Relaxed structures from a DFT study of Ni on Si's site at the Frank partial of interstitial type in Si (Fd-3m)

They can include metastable forms and reference structures, such as a clean host or a free molecule. Learned potentials proposed many of the starting structures, and made any amorphous part.

The defect in the dipole's cell (NiSi623), relaxed in r2SCAN:
624
Lattice="20.0514 -20.3168 -0.0005 20.2121 20.3168 -0.0013 0 0 15.3992" pbc="T T T"
Si 25.356 -12.393 0.021
Si 18.643 -9.763 0.015
Si 20.891 -9.017 0.039
Si 14.136 -6.763 0.038
Si 25.575 6.794 0.031
Si 18.801 9.02 0.04
Si 21.05 9.769 0.017
Si 14.334 12.403 0.023
Si 25.371 -10.05 0.061
Si 27.656 -9.521 0.107
Si 27.651 -7.138 0.126
Si 20.914 -6.668 0.081
Si 29.914 -6.553 0.137
Si 23.19 -5.986 0.105
Si 16.37 -5.895 0.066
Si 23.229 -3.615 0.149
Si 16.383 -3.515 0.119
Si 11.8 -2.808 0.119
Si 18.661 -2.737 0.132
Si 21.05 2.747 0.135
Ni 28.041 2.741 0.11
Si 23.334 3.525 0.129
Si 16.459 3.605 0.144
Si 23.344 5.908 0.066
Si 16.499 5.981 0.103
Si 9.778 6.562 0.134
Si 18.779 6.669 0.081
Si 12.042 7.145 0.122
Si 12.038 9.527 0.107
Si 14.322 10.059 0.061
Si 29.924 -4.153 0.186
Si 25.508 -2.924 0.183
Si 18.712 -0.365 0.197
Si 20.989 0.375 0.201
Si 14.17 2.897 0.17
Si 9.758 4.166 0.177
Si 25.507 -0.525 0.314
Si 14.176 0.476 0.282
Si 11.915 -0.292 0.425
Si 27.683 0.373 0.523
Si 8.299 -1.336 1.47
Si 31.358 1.361 1.462
Si 6.011 -1.134 1.594
Si 33.716 -1.107 1.648
Si 33.649 1.156 1.593
Si 19.74 -19.147 1.746
Si 35.829 -1.939 1.734
Si 5.952 1.127 1.652
Si 3.841 1.955 1.735
Si 37.804 1.979 1.727
Si 22.084 18.349 1.728
Si 19.936 19.158 1.746
Si 17.548 -15.996 1.829
Si 19.745 -15.206 1.85
Si 6.385 -4.765 1.837
Si 8.503 -3.632 1.837
Si 31.059 3.656 1.754
Si 33.233 4.778 1.796
Si 22.129 16.006 1.831
Si 24.115 -16.062 1.867
Si 26.441 -13.252 1.945
Si 13.068 -13.211 1.853
Si 19.749 -12.875 1.893
Si 15.256 -12.234 1.879
Si 21.984 -12.148 1.918
Si 15.267 -9.875 1.919
Si 10.809 -9.57 1.882
Si 17.496 -9.021 1.944
Si 10.856 -7.191 1.883
Si 33.323 -4.728 1.899
Si 35.618 -4.241 1.868
Si 26.805 3.496 1.888
Si 6.36 4.74 1.897
Si 26.756 5.981 1.912
Si 28.845 7.212 1.863
Si 22.2 9.028 1.944
Si 28.889 9.593 1.879
Si 24.427 9.886 1.918
Si 17.704 12.155 1.919
Si 24.433 12.245 1.883
Si 19.939 12.883 1.895
Si 26.614 13.226 1.861
Si 13.249 13.262 1.948
Si 19.934 15.215 1.851
Si 28.74 -10.44 2.035
Si 22.006 -9.813 1.961
Si 24.281 -9.188 1.989
Si 30.997 -7.49 2.046
Si 24.302 -6.826 2.027
Si 17.514 -6.659 1.988
Si 12.977 -6.028 1.968
Si 19.776 -5.887 2.01
Si 12.967 -3.592 2.034
Si 24.506 2.713 2.035
Si 19.924 5.892 2.008
Si 22.187 6.665 1.984
Si 15.391 6.828 2.024
Si 8.694 7.497 2.044
Si 15.411 9.192 1.988
Si 17.686 9.819 1.962
Si 10.954 10.447 2.035
Si 26.583 -6.212 2.058
Si 26.616 -3.809 2.097
Si 19.807 -3.524 2.055
Si 22.093 -2.799 2.076
Si 15.228 -2.734 2.051
Si 22.11 -0.423 2.139
Si 17.572 0.423 2.129
Si 17.603 2.799 2.072
Si 10.794 3.158 2.137
Si 19.894 3.528 2.054
Si 13.074 3.803 2.086
Si 13.11 6.21 2.051
Si 28.893 -3.163 2.154
Si 15.305 -0.338 2.179
Si 24.374 0.321 2.189
Si 28.782 -0.734 2.427
Si 10.878 0.721 2.425
Si 8.826 -0.067 3.332
Si 30.834 0.081 3.324
Si 5.034 -1.925 3.541
Si 34.636 1.939 3.535
Si 32.517 -1.579 3.569
Si 2.878 -1.159 3.643
Si 36.794 1.173 3.64
Si 7.152 1.598 3.572
Si 20.754 -18.344 3.675
Si 16.43 -15.231 3.746
Si 36.834 -1.141 3.657
Si 2.841 1.154 3.659
Si 34.459 4.23 3.718
Si 18.921 18.355 3.674
Si 20.825 -16.002 3.769
Si 23.043 -15.264 3.794
Si 23.076 -12.951 3.84
Si 16.422 -12.909 3.8
Si 18.637 -12.103 3.821
Si 11.953 -10.232 3.808
Si 14.113 -9.164 3.848
Si 9.707 -6.538 3.797
Si 5.181 -4.214 3.752
Si 9.727 -4.147 3.784
Si 32.24 -3.868 3.821
Si 7.445 3.882 3.819
Si 29.946 4.16 3.766
Si 29.981 6.555 3.785
Si 32.115 7.72 3.784
Si 25.596 9.152 3.829
Si 27.743 10.247 3.805
Si 21.052 12.109 3.823
Si 27.786 12.614 3.788
Si 23.264 12.918 3.803
Si 16.613 12.96 3.841
Si 23.226 15.24 3.762
Si 16.639 15.275 3.795
Si 18.856 16.012 3.771
Si 25.356 -12.394 3.871
Si 25.371 -10.052 3.911
Si 18.644 -9.762 3.865
Si 20.893 -9.014 3.889
Si 14.132 -6.772 3.889
Si 20.918 -6.663 3.931
Si 16.366 -5.899 3.917
Si 27.898 2.792 3.933
Si 23.345 5.896 3.905
Si 18.78 6.668 3.93
Si 25.589 6.741 3.856
Si 18.801 9.019 3.889
Si 21.05 9.768 3.865
Si 14.322 10.058 3.911
Si 14.334 12.402 3.873
Si 27.656 -9.523 3.958
Si 27.652 -7.142 3.978
Si 29.916 -6.561 3.991
Si 23.197 -5.976 3.955
Si 29.931 -4.166 4.04
Si 23.239 -3.6 3.998
Si 16.38 -3.519 3.97
Si 25.526 -2.894 4.029
Si 11.799 -2.81 3.969
Si 18.657 -2.74 3.983
Si 18.706 -0.368 4.05
Si 21.054 2.743 3.977
Si 14.17 2.897 4.021
Si 23.344 3.517 3.963
Si 16.458 3.605 3.994
Si 9.759 4.165 4.028
Si 16.5 5.981 3.953
Si 9.778 6.562 3.984
Si 12.043 7.145 3.973
Si 12.038 9.527 3.957
Si 25.514 -0.472 4.144
Si 20.98 0.372 4.054
Si 14.176 0.475 4.132
Si 11.915 -0.293 4.276
Si 27.779 0.282 4.292
Si 8.299 -1.337 5.319
Si 31.374 1.346 5.315
Si 6.011 -1.134 5.443
Si 33.663 1.148 5.441
Si 33.726 -1.113 5.497
Si 5.951 1.127 5.502
Si 19.739 -19.147 5.595
Si 35.836 -1.944 5.583
Si 3.84 1.955 5.585
Si 37.803 1.979 5.575
Si 22.083 18.349 5.577
Si 19.935 19.158 5.594
Si 24.114 -16.062 5.716
Si 17.538 -15.996 5.667
Si 19.739 -15.205 5.693
Si 13.075 -13.208 5.705
Si 19.749 -12.874 5.742
Si 15.258 -12.232 5.729
Si 10.808 -9.573 5.733
Si 10.855 -7.193 5.732
Si 6.385 -4.767 5.685
Si 33.326 -4.728 5.748
Si 35.621 -4.245 5.718
Si 8.503 -3.633 5.686
Si 31.177 3.645 5.666
Si 6.36 4.739 5.747
Si 33.292 4.782 5.674
Si 28.841 7.21 5.724
Si 28.888 9.59 5.73
Si 24.437 12.232 5.724
Si 19.94 12.881 5.744
Si 26.614 13.222 5.708
Si 19.933 15.214 5.7
Si 22.128 16.006 5.68
Si 26.441 -13.252 5.795
Si 21.985 -12.147 5.767
Si 15.27 -9.874 5.769
Si 22.007 -9.811 5.811
Si 24.283 -9.185 5.838
Si 17.498 -9.019 5.794
Si 17.517 -6.657 5.837
Si 12.976 -6.03 5.817
Si 26.727 6.032 5.805
Si 22.192 6.659 5.831
Si 22.203 9.022 5.789
Si 15.411 9.192 5.838
Si 17.687 9.818 5.812
Si 24.434 9.867 5.757
Si 17.705 12.154 5.769
Si 13.25 13.262 5.797
Si 28.74 -10.441 5.886
Si 30.999 -7.493 5.9
Si 24.305 -6.821 5.877
Si 26.585 -6.204 5.905
Si 19.779 -5.884 5.859
Si 26.621 -3.797 5.945
Si 12.966 -3.593 5.884
Si 19.811 -3.52 5.904
Si 22.098 -2.791 5.926
Si 15.227 -2.735 5.902
Si 24.473 2.739 5.91
Si 17.607 2.798 5.921
Si 19.9 3.527 5.902
Si 26.726 3.596 5.872
Si 13.076 3.803 5.938
Si 19.926 5.89 5.856
Si 13.111 6.21 5.901
Si 15.393 6.828 5.875
Si 8.694 7.497 5.894
Si 10.955 10.445 5.887
Si 28.898 -3.154 6
Si 22.123 -0.415 5.985
Si 15.304 -0.339 6.031
Si 24.39 0.343 6.042
Si 17.57 0.422 5.981
Si 10.796 3.159 5.988
Si 28.811 -0.719 6.294
Si 10.879 0.721 6.275
Si 8.826 -0.066 7.181
Si 30.861 0.081 7.187
Si 5.032 -1.925 7.389
Si 32.533 -1.584 7.422
Si 7.152 1.597 7.421
Si 34.643 1.938 7.388
Si 20.752 -18.344 7.525
Si 2.876 -1.159 7.492
Si 36.837 -1.143 7.508
Si 2.839 1.155 7.509
Si 36.799 1.17 7.49
Si 18.923 18.354 7.524
Si 20.818 -16.001 7.616
Si 23.038 -15.264 7.642
Si 16.459 -15.229 7.606
Si 16.428 -12.907 7.649
Si 9.707 -6.537 7.646
Si 5.18 -4.214 7.599
Si 9.727 -4.147 7.634
Si 29.963 4.166 7.621
Si 34.504 4.229 7.587
Si 29.988 6.558 7.64
Si 32.122 7.722 7.634
Si 27.785 12.616 7.638
Si 23.267 12.911 7.646
Si 23.227 15.236 7.607
Si 16.64 15.273 7.646
Si 18.857 16.011 7.621
Si 23.076 -12.95 7.689
Si 25.356 -12.393 7.72
Si 18.641 -12.1 7.671
Si 11.955 -10.23 7.659
Si 18.648 -9.759 7.715
Si 14.115 -9.163 7.697
Si 20.896 -9.01 7.739
Si 14.133 -6.771 7.739
Si 32.244 -3.87 7.671
Si 7.444 3.882 7.669
Si 25.57 6.779 7.73
Si 18.804 9.018 7.738
Si 25.586 9.174 7.694
Si 21.054 9.763 7.714
Si 27.743 10.251 7.655
Si 21.054 12.106 7.671
Si 14.334 12.402 7.723
Si 16.614 12.959 7.691
Si 25.371 -10.05 7.761
Si 27.656 -9.52 7.807
Si 27.652 -7.137 7.827
Si 20.921 -6.659 7.781
Si 29.916 -6.554 7.84
Si 23.2 -5.971 7.805
Si 16.368 -5.898 7.766
Si 23.243 -3.595 7.848
Si 16.382 -3.517 7.819
Si 11.799 -2.809 7.818
Si 18.66 -2.738 7.833
Si 21.047 2.748 7.838
Si 27.902 2.819 7.831
Si 23.325 3.528 7.832
Si 16.467 3.605 7.847
Si 23.337 5.907 7.767
Si 16.503 5.98 7.803
Si 9.778 6.562 7.834
Si 18.784 6.666 7.78
Si 12.043 7.145 7.823
Si 12.038 9.527 7.808
Si 14.323 10.058 7.761
Si 29.933 -4.156 7.892
Si 25.529 -2.887 7.879
Si 18.712 -0.365 7.899
Si 20.988 0.376 7.903
Si 14.175 2.897 7.872
Si 9.758 4.165 7.878
Si 25.52 -0.464 7.996
Si 14.177 0.476 7.983
Si 11.915 -0.292 8.126
Si 27.779 0.302 8.145
Si 8.298 -1.335 9.168
Si 31.383 1.351 9.176
Si 6.01 -1.135 9.293
Si 33.671 1.149 9.295
Si 19.74 -19.148 9.446
Si 35.84 -1.945 9.435
Si 33.731 -1.113 9.352
Si 5.95 1.127 9.351
Si 3.84 1.955 9.434
Si 37.804 1.978 9.427
Si 22.084 18.346 9.426
Si 19.936 19.156 9.445
Si 17.552 -15.997 9.528
Si 19.747 -15.205 9.549
Si 6.384 -4.762 9.533
Si 8.502 -3.63 9.534
Si 31.195 3.651 9.516
Si 33.307 4.786 9.523
Si 19.935 15.213 9.55
Si 22.13 16.003 9.528
Si 24.111 -16.062 9.565
Si 26.441 -13.252 9.644
Si 13.082 -13.204 9.554
Si 19.752 -12.873 9.592
Si 15.264 -12.229 9.578
Si 21.986 -12.145 9.617
Si 15.274 -9.871 9.618
Si 10.81 -9.568 9.582
Si 17.502 -9.016 9.643
Si 10.856 -7.19 9.581
Si 33.324 -4.728 9.601
Si 35.621 -4.245 9.569
Si 6.358 4.74 9.596
Si 28.846 7.219 9.575
Si 22.201 9.027 9.645
Si 28.89 9.598 9.58
Si 24.426 9.887 9.615
Si 17.706 12.154 9.618
Si 24.432 12.245 9.579
Si 19.941 12.881 9.593
Si 26.612 13.23 9.555
Si 13.249 13.262 9.648
Si 28.74 -10.44 9.734
Si 22.009 -9.81 9.66
Si 24.285 -9.182 9.687
Si 24.307 -6.818 9.726
Si 17.519 -6.655 9.687
Si 12.978 -6.028 9.666
Si 19.781 -5.881 9.709
Si 12.968 -3.591 9.733
Si 19.927 5.892 9.712
Si 26.728 6.05 9.665
Si 22.19 6.663 9.692
Si 15.393 6.828 9.724
Si 8.694 7.497 9.743
Si 15.412 9.192 9.687
Si 17.688 9.818 9.661
Si 10.954 10.449 9.737
Si 30.997 -7.487 9.751
Si 26.586 -6.199 9.755
Si 26.622 -3.791 9.796
Si 19.814 -3.517 9.754
Si 22.102 -2.787 9.776
Si 15.229 -2.733 9.751
Si 22.13 -0.409 9.836
Si 17.576 0.424 9.832
Si 24.486 2.748 9.77
Si 17.614 2.8 9.779
Si 10.795 3.159 9.837
Si 19.912 3.529 9.768
Si 26.738 3.617 9.768
Si 13.075 3.803 9.786
Si 13.112 6.21 9.75
Si 28.898 -3.142 9.852
Si 15.308 -0.337 9.88
Si 24.397 0.351 9.896
Si 10.878 0.721 10.125
Si 28.807 -0.703 10.153
Si 8.825 -0.066 11.031
Si 30.858 0.091 11.047
Si 5.033 -1.925 11.24
Si 34.642 1.938 11.245
Si 32.53 -1.579 11.273
Si 2.877 -1.16 11.342
Si 36.798 1.171 11.343
Si 7.151 1.597 11.271
Si 20.753 -18.344 11.375
Si 36.837 -1.143 11.361
Si 2.84 1.153 11.359
Si 34.499 4.23 11.444
Si 18.924 18.354 11.375
Si 20.824 -16.002 11.47
Si 23.042 -15.264 11.494
Si 16.457 -15.228 11.46
Si 23.076 -12.95 11.539
Si 16.43 -12.906 11.498
Si 18.643 -12.099 11.52
Si 11.959 -10.223 11.507
Si 14.119 -9.159 11.546
Si 9.707 -6.531 11.494
Si 5.181 -4.214 11.451
Si 9.727 -4.143 11.482
Si 32.238 -3.866 11.522
Si 7.443 3.882 11.518
Si 29.982 4.179 11.464
Si 29.995 6.571 11.491
Si 32.127 7.73 11.48
Si 25.585 9.189 11.545
Si 27.74 10.267 11.5
Si 21.052 12.11 11.523
Si 27.783 12.628 11.484
Si 23.264 12.919 11.501
Si 16.614 12.959 11.541
Si 23.226 15.241 11.46
Si 16.641 15.274 11.496
Si 18.858 16.011 11.471
Si 25.356 -12.393 11.57
Si 25.372 -10.049 11.61
Si 18.648 -9.758 11.564
Si 20.897 -9.01 11.588
Si 14.135 -6.767 11.588
Si 20.922 -6.658 11.63
Si 16.37 -5.895 11.615
Si 23.348 5.911 11.625
Si 18.78 6.669 11.632
Si 25.573 6.798 11.583
Si 18.801 9.02 11.589
Si 21.05 9.769 11.566
Si 14.323 10.058 11.61
Si 14.335 12.402 11.573
Si 27.657 -9.519 11.656
Si 27.652 -7.137 11.675
Si 29.914 -6.545 11.692
Si 23.201 -5.97 11.654
Si 29.924 -4.142 11.749
Si 23.245 -3.593 11.698
Si 16.384 -3.515 11.669
Si 25.53 -2.882 11.731
Si 11.8 -2.807 11.667
Si 18.663 -2.735 11.683
Si 18.719 -0.362 11.749
Si 21.08 2.751 11.705
Si 27.93 2.838 11.731
Si 14.17 2.897 11.72
Si 23.383 3.532 11.714
Si 16.459 3.606 11.695
Si 9.757 4.166 11.726
Si 16.5 5.981 11.653
Si 9.778 6.562 11.683
Si 12.042 7.145 11.672
Si 12.038 9.527 11.656
Si 20.999 0.379 11.757
Si 14.176 0.476 11.831
Si 25.523 -0.457 11.852
Si 11.915 -0.292 11.975
Si 27.779 0.318 12.012
Si 8.298 -1.336 13.019
Si 31.369 1.365 13.039
Si 6.011 -1.134 13.143
Si 33.658 1.153 13.148
Si 33.724 -1.109 13.204
Si 5.951 1.127 13.201
Si 19.741 -19.148 13.296
Si 35.835 -1.942 13.286
Si 3.84 1.955 13.284
Si 37.805 1.979 13.278
Si 22.084 18.348 13.278
Si 19.936 19.157 13.296
Si 24.114 -16.062 13.416
Si 17.549 -15.996 13.38
Si 19.746 -15.205 13.4
Si 13.085 -13.201 13.401
Si 19.75 -12.874 13.443
Si 15.267 -12.227 13.426
Si 10.815 -9.555 13.429
Si 10.857 -7.181 13.429
Si 6.385 -4.764 13.385
Si 33.323 -4.727 13.449
Si 35.619 -4.243 13.418
Si 8.504 -3.631 13.385
Si 31.164 3.671 13.388
Si 6.36 4.74 13.446
Si 33.296 4.79 13.379
Si 28.851 7.262 13.417
Si 28.891 9.628 13.422
Si 24.432 12.248 13.431
Si 19.94 12.883 13.445
Si 26.614 13.227 13.409
Si 19.934 15.214 13.401
Si 22.129 16.006 13.38
Si 26.441 -13.252 13.494
Si 21.985 -12.146 13.467
Si 15.274 -9.869 13.468
Si 22.007 -9.811 13.51
Si 24.283 -9.185 13.537
Si 17.502 -9.016 13.492
Si 17.519 -6.653 13.536
Si 12.98 -6.023 13.516
Si 26.75 6.08 13.508
Si 22.187 6.667 13.541
Si 22.199 9.03 13.494
Si 15.411 9.192 13.538
Si 17.686 9.819 13.511
Si 24.426 9.891 13.468
Si 17.705 12.155 13.469
Si 13.249 13.263 13.497
Si 28.739 -10.439 13.584
Si 30.997 -7.489 13.597
Si 24.304 -6.822 13.576
Si 26.585 -6.204 13.603
Si 19.781 -5.88 13.558
Si 26.617 -3.798 13.645
Si 12.968 -3.588 13.582
Si 19.816 -3.515 13.603
Si 22.105 -2.785 13.626
Si 15.229 -2.732 13.6
Si 17.605 2.799 13.622
Si 19.897 3.529 13.607
Si 13.074 3.803 13.635
Si 19.924 5.893 13.56
Si 13.11 6.21 13.6
Si 15.391 6.829 13.574
Si 8.694 7.498 13.593
Si 10.954 10.447 13.585
Si 28.882 -3.12 13.711
Si 22.142 -0.404 13.689
Si 15.306 -0.337 13.729
Si 17.574 0.424 13.679
Si 24.582 2.756 13.67
Si 10.794 3.159 13.686
Si 26.903 3.678 13.746
Si 24.417 0.352 13.765
Si 10.878 0.721 13.975
Si 28.748 -0.656 14.054
Si 8.826 -0.067 14.881
Si 30.834 0.085 14.894
Si 5.034 -1.925 15.09
Si 32.514 -1.581 15.119
Si 7.152 1.597 15.121
Si 34.64 1.94 15.093
Si 20.754 -18.344 15.225
Si 2.878 -1.159 15.193
Si 36.835 -1.142 15.21
Si 2.841 1.154 15.209
Si 36.796 1.172 15.191
Si 29.807 4.264 15.238
Si 18.922 18.355 15.225
Si 20.824 -16.002 15.32
Si 23.043 -15.264 15.344
Si 16.45 -15.23 15.311
Si 9.709 -6.534 15.347
Si 5.181 -4.214 15.301
Si 9.728 -4.145 15.334
Si 34.489 4.23 15.294
Si 30.018 6.609 15.321
Si 32.142 7.754 15.326
Si 27.786 12.622 15.339
Si 23.226 15.241 15.312
Si 16.639 15.275 15.346
Si 18.856 16.012 15.321
Si 23.076 -12.95 15.389
Si 16.424 -12.909 15.351
Si 18.638 -12.103 15.371
Si 11.963 -10.208 15.355
Si 14.121 -9.153 15.396
Si 32.238 -3.868 15.371
Si 7.445 3.882 15.368
Si 25.586 9.185 15.396
Si 27.744 10.258 15.357
Si 21.052 12.11 15.373
Si 23.265 12.919 15.353
Si 16.613 12.961 15.391
